Relaxed structures: amorphous Al47Si24Hf21Zr8 oxide

A learned potential made each cell by melting and quenching, and DFT then relaxed it at 0 K.

A cell of the glass, with its volume free (Al16Hf7O62Si9Zr3), relaxed in r2SCAN+rVV10:
97
Lattice="10.524 0 0 0 10.524 0 0 0 10.524" pbc="T T T"
Hf 8.779 8.541 0.082
Hf 4.02 4.233 0.22
O 7.161 7.199 0.194
O 0.438 8.498 0.196
Si 2.765 0.636 0.506
Hf 7.939 1.144 0.734
O 9.6 10.434 0.824
Si 10.099 3.879 1.015
Al 7.387 5.554 0.986
Al 3.15 7.214 1.137
O 3.92 10.32 1.197
O 5.665 4.948 1.26
O 9.546 2.356 1.382
O 9.03 5.003 1.391
O 3.04 5.479 1.36
O 1.655 1.302 1.516
O 6.466 2.252 1.519
O 0.953 4.051 1.925
O 9.324 7.957 1.941
Al 0.457 8.496 1.934
O 3.917 2.935 1.972
O 4.616 7.636 2.006
Al 10.319 0.834 2.281
O 1.783 7.456 2.28
Al 4.672 9.37 2.464
Al 2.007 2.719 2.586
O 6.414 9.543 2.598
Si 5.392 2.654 2.666
O 7.296 6.276 2.671
O 8.63 0.367 3.023
O 0.768 9.831 3.061
Hf 5.322 5.916 3.15
Al 8.791 6.93 3.234
Hf 1.758 5.66 3.335
O 0.576 1.923 3.594
Si 7.612 9.789 3.642
O 5.288 1.37 3.652
O 5.856 3.877 3.684
O 3.435 9.574 3.735
O 10.24 6.181 3.842
O 2.553 3.687 3.906
O 3.571 6.087 4.016
Si 1.934 9.571 4.242
O 8.208 8.337 4.275
O 9.05 4.037 4.954
O 6.425 6.032 5.031
O 6.9 10.297 5.017
Si 5.881 1.028 5.127
Si 0.586 1.658 5.194
O 1.451 8.354 5.171
O 1.8 0.437 5.29
Zr 7.226 4.143 5.433
O 1.416 5.424 5.402
Al 10.169 5.335 5.525
Al 2.552 4.085 5.58
O 9.725 1.09 5.719
O 6.895 2.135 5.76
Hf 7.202 7.583 6.039
O 4.626 0.909 6.057
O 1.31 2.806 6.102
O 5.457 8.342 6.095
O 8.942 6.371 6.311
Al 3.074 0.566 6.611
O 3.831 4.32 6.677
Al 1.924 8.087 6.816
O 3.093 9.448 7.122
Zr 8.52 1.423 7.312
O 10.48 4.693 7.369
O 3.219 6.969 7.357
Al 4.399 8.324 7.417
O 7.717 3.739 7.462
O 7.667 10.19 7.695
O 7.002 6.593 7.828
O 2.871 1.817 7.851
Al 3.597 5.373 8.03
O 0.957 8.446 8.186
O 10.228 1.76 8.252
Hf 0.947 3.271 8.335
Zr 8.879 5.629 8.325
O 5.059 0.571 8.755
Si 4.169 1.864 8.846
O 5.453 8.463 8.826
Al 6.368 9.99 8.877
O 5.146 3.172 9.035
Al 6.891 3.425 9
O 2.596 4.367 9.14
O 9.302 7.29 9.174
Al 6.111 6.872 9.335
O 7.684 1.923 9.411
O 4.74 5.758 9.364
Si 1.594 8.771 9.618
O 7.465 4.844 9.801
O 2.023 10.347 9.842
O 10.425 3.979 9.939
O 2.838 7.862 10.1
O 3.373 2.002 10.286
O 7.277 9.937 10.373

A cell of the glass, with its volume free (Al18Hf8O65Si8Zr3), relaxed in r2SCAN+rVV10:
102
Lattice="10.7454 0 0 0 10.7454 0 0 0 10.7454" pbc="T T T"
Al 5.042 4.919 0.107
Zr 9.986 10.112 0.394
Al 7.075 10.672 0.368
Al 0.037 4.805 0.455
O 3.819 6.068 0.626
Hf 1.517 1.83 0.742
O 3.772 8.85 1.029
O 7.991 3.535 1.224
O 0.156 3.223 1.298
O 6.376 1.088 1.387
O 5.06 3.442 1.363
O 0.183 8.533 1.366
O 8.487 7.283 1.587
O 8.274 10.199 1.63
O 0.617 0.274 1.735
O 3.361 1.12 1.79
O 5.844 7.529 1.797
Hf 1.978 9.449 1.779
Al 6.677 2.709 1.906
O 2.49 3.445 1.939
Al 4.119 7.317 1.889
O 0.234 5.717 1.954
Si 3.851 2.664 2.198
Al 10.096 7.211 2.226
O 2.254 7.487 2.498
Si 7.229 7.498 2.535
Zr 0.806 4.127 3.196
Hf 7.272 0.138 3.366
Al 3.879 0.417 3.602
O 6.784 2.203 3.583
O 7.514 8.792 3.62
O 2.627 9.923 3.641
O 5.435 10.454 3.619
O 4.165 2.233 3.74
O 7.175 6.406 3.805
O 4.15 7.089 3.827
O 9.854 7.57 3.929
Si 2.51 6.889 4.004
O 9.46 1.947 4.062
O 9.839 4.548 4.102
O 5.168 4.665 4.063
O 2.016 5.378 4.148
O 1.371 2.41 4.62
Al 5.495 6.235 4.721
Si 9.041 3.353 4.783
Al 7.946 7.647 4.936
Hf 5.6 3.126 5.076
O 1.704 7.834 5.117
Al 10.672 8.353 5.215
O 0.422 10.067 5.18
O 7.56 3.83 5.271
O 8.095 0.183 5.393
O 3.208 0.627 5.547
Al 2.307 9.571 5.527
Hf 10.48 1.177 5.715
Si 2.501 2.15 5.783
O 6.386 7.472 5.846
O 5.66 1.155 6.074
O 4.024 9.111 6.116
O 3.643 3.207 6.175
O 9.171 8.028 6.232
O 9.587 3.049 6.322
O 4.331 6.118 6.332
Si 7.113 0.582 6.612
Al 4.893 7.713 6.772
Al 4.542 10.674 6.811
O 1.481 1.741 6.983
O 5.813 4.018 7.034
O 1.644 9.43 7.328
Hf 7.77 3.982 7.36
Al 4.072 4.647 7.376
O 8.376 5.822 7.429
O 6.425 10.088 7.432
O 7.69 1.753 7.547
O 10.164 0.614 7.639
Si 9.106 7.231 7.736
O 2.361 4.871 7.91
O 10.67 7.043 8.038
O 3.722 0.006 8.378
O 5.145 8.059 8.474
Al 1.075 8.213 8.521
Zr 1.417 0.357 8.667
O 8.207 8.131 8.72
O 10.466 3.333 8.825
Al 1.387 3.765 8.844
Al 6.689 8.91 8.752
Hf 9.243 1.806 8.978
O 4.358 4.877 9.231
O 2.569 7.625 9.321
O 7.852 3.449 9.363
O 0.195 9.407 9.462
O 2.131 2.287 9.607
Al 2.87 5.864 9.674
Hf 3.934 9.254 9.806
O 8.344 0.225 9.959
O 0 1.081 10.215
O 1.463 4.955 10.231
O 5.977 9.672 10.198
O 9.327 5.327 10.486
O 2.311 10.409 10.515
Si 7.98 4.502 10.666
O 6.659 5.39 10.694

A cell of the glass, with its volume free (Al16Hf7O62Si9Zr3), relaxed in r2SCAN+rVV10:
97
Lattice="10.4182 0 0 0 10.4182 0 0 0 10.4182" pbc="T T T"
O 9.177 7.054 0.3
Si 6.042 2.087 0.59
O 7.592 4.893 0.578
O 1.62 3.395 0.712
Al 5.795 4.989 0.742
O 1.555 6.037 0.689
O 3.607 7.718 0.932
Al 9.077 1.476 1.093
O 9.784 4.707 1.231
O 3.981 4.87 1.247
Si 0.419 9.414 1.249
O 4.58 1.92 1.433
O 7.46 2.16 1.423
Si 1.003 4.74 1.397
O 1.95 9.839 1.382
O 9.377 10.195 1.407
Al 8.522 8.333 1.529
O 5.499 9.321 1.515
Si 4.811 7.916 1.99
O 5.651 6.529 2.137
O 6.179 4.152 2.4
O 10.351 8.275 2.379
O 9.863 2.351 2.466
Hf 8.195 3.997 2.46
O 2.179 1.862 2.802
O 7.487 8.368 2.931
O 1.216 4.643 2.985
Al 3.861 2.042 3.058
Al 4.679 5.07 3.056
O 8.525 5.751 3.292
Si 0.718 1.846 3.412
O 4.574 8.253 3.608
O 0.321 0.316 3.779
O 7.225 0.882 3.858
O 4.129 3.547 3.927
O 3.365 6.03 3.957
Zr 6.046 9.756 4.031
O 4.441 0.736 4.057
Hf 7.292 6.785 4.273
Hf 0.65 8.905 4.291
O 8.23 3.226 4.514
O 5.804 5.5 4.651
O 0.762 2.687 4.821
Zr 1.74 4.948 4.808
Al 3.302 7.599 4.79
O 2.545 9.323 4.792
Si 7.513 1.853 5.096
O 1.468 7.124 5.138
O 7.178 8.717 5.328
O 10.183 4.929 5.425
Al 3.572 0.197 5.495
Al 9.694 3.205 5.572
Zr 5.128 4.001 5.822
O 6.197 2.306 5.902
O 8.764 1.268 5.974
O 8.285 6.642 6.108
O 0.016 9.174 6.128
O 4.983 9.743 6.105
O 3.168 4.195 6.292
O 2.878 1.285 6.636
O 3.605 7.549 6.577
Al 7.756 8.159 6.857
Al 9.591 0.069 6.976
O 9.442 3.436 7.28
Hf 9.611 5.536 7.31
O 1.307 5.658 7.288
Hf 1.569 7.762 7.325
O 5.819 4.959 7.43
Al 4.769 8.591 7.437
O 6.254 7.584 7.677
O 0.344 1.047 7.837
Al 2.388 4.423 7.83
O 8.511 9.377 7.897
Si 2.011 1.044 7.991
O 2.14 9.67 7.992
O 10.111 7.394 8.11
O 1.706 2.89 8.405
Si 6.324 6.082 8.459
Al 10.275 2.85 8.745
O 7.947 5.945 8.728
O 2.578 7.424 9.087
O 4.736 9.179 9.143
O 3.296 4.736 9.25
O 9.985 4.715 9.241
Al 9.24 8.378 9.353
O 2.834 1.031 9.493
O 5.477 6.195 9.822
O 6.214 0.859 10.02
O 9.543 1.996 9.996
Hf 2.771 9.267 9.972
O 0.364 9.059 10.066
O 5.541 3.398 10.175
Hf 3.315 3.001 10.341
Si 8.964 5.462 10.316
Al 6.111 9.591 10.253
Al 3.166 6.168 10.413
O 7.703 8.849 10.358

A cell of the glass, with its volume free (Al18Hf8O65Si8Zr3), relaxed in r2SCAN+rVV10:
102
Lattice="10.6102 0 0 0 10.6102 0 0 0 10.6102" pbc="T T T"
Al 8.437 5.02 0.05
O 9.398 0.909 0.137
O 1.865 3.901 0.401
Si 1.48 7.213 0.399
O 4.529 10.18 0.416
O 6.27 1.677 0.623
Al 5.95 9.195 0.59
O 4.707 5.775 0.74
Hf 2.542 10.316 0.748
Hf 5.772 3.677 1.235
O 0.689 6.187 1.383
O 1.823 8.425 1.446
Si 10.065 0.979 1.61
O 0.121 2.549 1.605
O 7.204 9.943 1.657
O 2.609 1.508 1.792
O 8.77 4.808 1.831
O 5.995 7.881 1.847
O 9.169 8.204 1.761
Al 1.949 3.134 1.981
O 0.564 10.505 2.003
Al 7.083 1.092 2.103
Si 5.089 6.536 2.108
O 7.123 2.883 2.596
O 4.369 3.038 2.602
O 8.853 1.171 2.688
O 6.07 5.357 2.681
Zr 9.806 6.392 2.723
Al 7.594 8.5 2.712
O 3.35 9.838 2.689
O 3.903 6.872 3.141
Hf 8.956 3.309 3.293
O 5.856 0.729 3.415
Hf 3.756 1.032 3.399
Hf 1.609 9.23 3.539
O 2.201 3.813 3.634
O 10.361 4.758 3.749
O 7.93 6.979 3.674
Al 3.945 3.769 4.126
O 0.381 7.443 4.244
O 1.957 0.57 4.36
Al 6.621 5.657 4.354
O 7.219 9.398 4.463
O 10.214 2.432 4.727
Si 6.207 0.045 4.858
O 7.861 4.457 4.865
O 4.862 4.979 4.922
O 4.074 2.272 5.061
O 2.774 8.627 5.079
O 0.045 9.666 5.085
Hf 3.938 6.856 5.164
Hf 0.877 4.275 5.329
O 5.989 7.074 5.295
O 4.764 10.179 5.383
O 2.239 5.808 5.73
Si 10.465 8.131 5.666
Zr 0.511 0.95 5.79
O 6.874 1.136 5.834
Al 7.346 8.102 5.757
O 8.994 7.777 6.092
O 1.659 2.664 6.285
O 9.977 4.991 6.424
Al 3.244 1.927 6.522
Si 8.464 4.442 6.46
Al 3.62 9.493 6.611
O 8.577 2.861 6.792
O 2.559 0.336 6.987
O 0.735 7.922 7.119
Si 7.462 1.79 7.214
O 3.569 7.687 7.185
O 6.765 8.653 7.293
O 7.32 5.067 7.4
Al 2.068 6.652 7.362
O 0.198 0.048 7.656
O 8.207 0.661 7.999
O 3.879 2.509 7.977
O 4.705 10.071 8.086
O 6.357 2.505 8.201
O 1.922 5.202 8.267
Si 5.924 9.093 8.531
Al 6.245 4.308 8.578
Al 0.223 9.023 8.624
Al 1.624 0.725 8.65
O 4.679 5.165 8.695
O 1.107 2.405 9.032
Hf 2.877 3.766 9.184
O 9.211 9.148 9.376
Al 8.434 0.064 9.557
Zr 4.953 1.272 9.63
O 1.439 9.835 9.64
O 5.474 7.98 9.682
O 6.707 10.055 9.688
O 2.984 1.035 9.815
O 9.608 4.115 9.85
Al 4.423 6.533 9.763
O 0.31 7.568 9.902
O 2.78 6.999 10.081
O 6.876 4.325 10.243
O 4.459 3.133 10.39
Al 0.292 3.215 10.369
O 8.152 6.677 10.396
Al 9.291 7.887 10.597

A cell of the glass, with its volume free (Al16Hf8O62Si9Zr2), relaxed in r2SCAN+rVV10:
97
Lattice="10.5651 0 0 0 10.5651 0 0 0 10.5651" pbc="T T T"
O 0.182 3.513 0.048
O 7.656 0.301 0.085
O 10.274 0.916 0.106
O 6.63 7.674 0.275
O 3.041 1.519 0.494
Al 5.052 8.481 0.459
Al 9.224 10.145 0.515
O 8.425 2.831 0.635
Hf 2.871 10.185 0.554
O 6.815 4.919 0.732
Al 3.73 5.912 0.805
O 4.146 4.127 0.935
O 0.672 7.553 0.868
Hf 9.019 4.772 1.076
Al 7.021 1.677 1.307
Si 6.644 6.422 1.342
O 4.218 8.989 1.947
O 5.121 6.576 1.968
O 0.304 5.217 2.083
O 1.703 10.062 2.139
O 7.974 6.613 2.241
Si 1.018 6.736 2.154
O 9.137 9.778 2.191
O 6.309 0.032 2.283
O 2.202 3.25 2.252
O 2.66 6.515 2.258
O 5.431 2.318 2.483
Al 3.983 3.349 2.494
O 7.9 1.76 2.967
O 8.488 4.315 2.979
Al 3.854 7.65 3.082
Al 0.875 3.882 3.151
Si 5.31 0.882 3.252
O 3.72 0.715 3.391
O 0.475 7.314 3.539
Si 2.408 10.306 3.545
O 10.251 2.596 3.589
Hf 7.952 10.172 3.624
Si 8.572 2.972 3.812
O 4.203 4.365 3.843
Al 7.887 6.765 4.027
O 2.924 8.87 4.164
O 7.494 8.424 4.323
O 6.533 5.711 4.469
O 1.5 0.461 4.61
O 5.988 0.703 4.718
O 0.998 4.661 4.741
O 4.17 6.849 4.692
Al 0.082 1.31 4.774
Si 4.943 5.394 4.788
Al 0.183 6.28 4.881
O 9.128 0.5 5.056
O 9.038 6.07 5.188
O 8.122 3.149 5.39
Hf 3.016 8.316 6.149
O 0.106 2.351 6.198
O 1.215 7.053 6.153
Al 1.193 3.725 6.298
O 5.22 4.786 6.268
Al 5.561 0.339 6.362
O 4.995 9.221 6.351
O 2.795 3.079 6.479
Zr 7.22 4.909 6.45
Hf 8.967 1.413 7.037
O 2.214 9.758 7.048
O 7.031 0.698 7.335
O 6.957 6.784 7.367
O 4.536 1.22 7.529
O 0.678 4.896 7.489
Al 5.66 7.983 7.451
Si 0.559 6.487 7.579
O 4.004 7.268 7.627
O 10.135 0.054 7.708
Si 3.314 2.296 7.779
O 9.685 7.126 7.81
Al 1.238 0.093 8.186
O 6.916 4.052 8.202
O 1.986 1.673 8.54
O 6.57 8.961 8.626
O 9.149 2.436 8.71
O 1.505 7.194 8.709
O 3.818 3.32 8.966
Zr 8.134 7.507 9.043
Al 3.25 6.601 9.112
Hf 6.238 0.406 9.257
Hf 5.663 4.032 9.73
O 4.811 5.824 9.706
O 1.532 9.703 9.688
Al 0.589 8.223 9.884
O 9.475 8.827 9.921
Si 9.677 2.322 10.219
O 2.4 5.344 10.218
O 8.836 6.041 10.153
O 4.76 10.024 10.194
O 5.99 2.102 10.388
O 3.534 7.702 10.496
Hf 2.306 3.311 10.56

A cell of the glass, with its volume free (Al18Hf7O65Si9Zr3), relaxed in r2SCAN+rVV10:
102
Lattice="10.7884 0 0 0 10.7884 0 0 0 10.7884" pbc="T T T"
Al 7.097 10.193 0.022
O 8.404 4.031 0.289
O 8.718 9.386 0.327
O 3.361 9.353 0.356
O 2.622 5.52 0.501
O 0.765 10.433 0.532
O 10.514 1.77 0.75
Al 1.687 8.976 0.683
Al 6.587 4.446 0.764
O 2.468 1.822 0.863
O 4.804 4.493 0.929
O 0.011 5.914 1.128
O 6.37 8.985 1.186
Hf 8.647 2.256 1.268
O 6.587 2.777 1.593
O 6.955 5.959 1.603
O 4.949 0.583 1.667
Al 1.185 1.012 1.778
O 7.505 0.475 1.888
Al 3.402 4.807 1.884
Hf 5.49 7.209 1.879
Al 3.86 10.088 1.984
O 1.539 8 2.162
Si 6.143 1.387 2.342
Si 0.276 6.917 2.404
Zr 8.222 8.991 2.354
O 9.656 7.657 2.573
O 2.367 10.711 2.725
O 9.091 2.996 2.946
O 2.426 3.899 2.932
O 3.941 6.169 2.853
O 4.089 8.609 2.883
O 0.612 1.441 3.466
Al 2.859 7.412 3.507
O 9.301 10.196 3.527
O 6.764 7.955 3.598
O 1.1 6.302 3.681
O 5.969 1.551 3.927
Al 10.179 2.526 4.168
Si 2.085 3.779 4.474
Zr 2.112 0.552 4.725
O 0.408 3.905 4.696
Si 8.886 10.776 4.95
O 2.727 2.412 4.966
O 4.036 10.544 4.973
Si 6.406 7.577 5.149
Al 5.668 0.453 5.222
O 9.252 1.521 5.296
Al 0.531 5.69 5.336
O 5.651 6.165 5.328
O 3.205 7.498 5.322
O 7.32 10.404 5.252
O 2.423 5.061 5.494
O 10.378 7.22 5.484
O 1.731 9.517 5.712
O 5.48 8.677 6.003
Al 3.604 9.1 6.012
O 7.732 7.772 6.077
O 9.767 9.971 6.126
Al 0.258 8.675 6.218
Hf 4.083 5.934 6.504
O 0.684 1.131 6.666
O 5.722 0.427 6.999
O 10.638 5.309 6.984
O 3.152 1.221 7.083
Zr 9.096 6.728 7.341
Hf 7.059 9.529 7.254
Al 9.988 0.53 7.412
O 1.699 3.422 7.435
O 5.076 4.476 7.54
O 7.686 5.307 7.538
Si 1.801 1.879 7.574
O 8.184 0.444 7.696
O 0.019 8.012 7.822
O 3.712 9.487 7.808
Al 4.315 0.393 8.006
O 7.148 2.835 8.247
Si 6.579 4.363 8.209
Al 0.944 4.713 8.198
O 4.458 6.969 8.214
O 8.359 8.528 8.348
Si 8.1 1.674 8.781
O 9.728 1.948 8.806
O 2.252 5.777 8.774
O 10.504 10.401 8.876
O 1.646 1.508 9.225
O 6.149 9.613 9.282
Hf 4.441 8.575 9.519
O 9.289 6.601 9.607
Hf 9.963 8.576 9.623
O 4.155 0.806 9.676
O 3.502 3.329 9.652
O 0.213 4.665 9.789
O 6.223 4.778 9.752
Hf 4.112 5.214 9.797
Al 0.128 0.893 10.037
O 7.653 1.059 10.221
Si 3.068 1.898 10.189
Al 1.274 6.033 10.388
O 0.991 7.822 10.356
Al 9.59 5.248 10.682
O 4.76 7.049 10.766
